Relaxed structures: Fm-3m RbBr(100) on P21/c La2SiO5(10-1)

6 cells of RbBr(100) on 2 of La2SiO5(10-1), with [011] along [101]; the film is strained by +3.1% and −0.2% in the plane and +0.0% along its normal. The learned potential PET-MAD placed the film on the substrate, for up to three pairs of terminations. DFT then relaxed up to 6 Å on each side of the interface, with the rest of the substrate held and the rest of the film rigid, and the same atoms of each slab alone.

The strained slab of Fm-3m RbBr(100) alone (36 Br and 36 Rb atoms), relaxed in r2SCAN+rVV10:
72
Lattice="0 9.6815 0 -15.003 0 0 0 0 30.24" pbc="T T F"
Br -13.781 1.062 6.568
Br -8.777 1.065 6.564
Br -3.77 1.062 6.563
Rb -11.276 3.48 6.573
Rb -6.266 3.481 6.571
Rb -1.261 3.476 6.557
Br -13.78 5.901 6.564
Br -8.78 5.895 6.566
Br -3.786 5.91 6.569
Rb -11.281 8.317 6.56
Rb -6.288 8.328 6.567
Rb -1.271 8.312 6.571
Rb -13.775 1.06 9.969
Rb -8.774 1.054 9.972
Rb -3.772 1.056 9.965
Br -11.274 3.483 9.978
Br -6.278 3.48 9.981
Br -1.272 3.48 9.975
Rb -13.775 5.9 9.97
Rb -8.774 5.899 9.967
Rb -3.774 5.897 9.965
Br -11.275 8.322 9.974
Br -6.276 8.322 9.978
Br -1.27 8.323 9.976
Br -13.78 1.049 13.41
Br -8.779 1.049 13.41
Br -3.778 1.049 13.41
Rb -11.279 3.47 13.41
Rb -6.278 3.47 13.41
Rb -1.277 3.47 13.41
Br -13.78 5.89 13.41
Br -8.779 5.89 13.41
Br -3.778 5.89 13.41
Rb -11.279 8.31 13.41
Rb -6.278 8.31 13.41
Rb -1.277 8.31 13.41
Rb -13.78 1.049 16.837
Rb -8.779 1.049 16.837
Rb -3.778 1.049 16.837
Br -11.279 3.47 16.837
Br -6.278 3.47 16.837
Br -1.277 3.47 16.837
Rb -13.78 5.89 16.837
Rb -8.779 5.89 16.837
Rb -3.778 5.89 16.837
Br -11.279 8.31 16.837
Br -6.278 8.31 16.837
Br -1.277 8.31 16.837
Br -13.786 1.049 20.265
Br -8.785 1.049 20.265
Br -3.784 1.049 20.265
Rb -11.268 3.478 20.273
Rb -6.267 3.478 20.273
Rb -1.266 3.478 20.273
Br -13.786 5.89 20.265
Br -8.785 5.89 20.265
Br -3.784 5.89 20.265
Rb -11.268 8.319 20.273
Rb -6.267 8.319 20.273
Rb -1.266 8.319 20.273
Rb -13.78 1.049 23.683
Rb -8.779 1.049 23.683
Rb -3.778 1.049 23.683
Br -11.281 3.469 23.682
Br -6.28 3.469 23.682
Br -1.278 3.469 23.682
Rb -13.78 5.89 23.683
Rb -8.779 5.89 23.683
Rb -3.778 5.89 23.683
Br -11.281 8.309 23.682
Br -6.28 8.309 23.682
Br -1.278 8.309 23.682
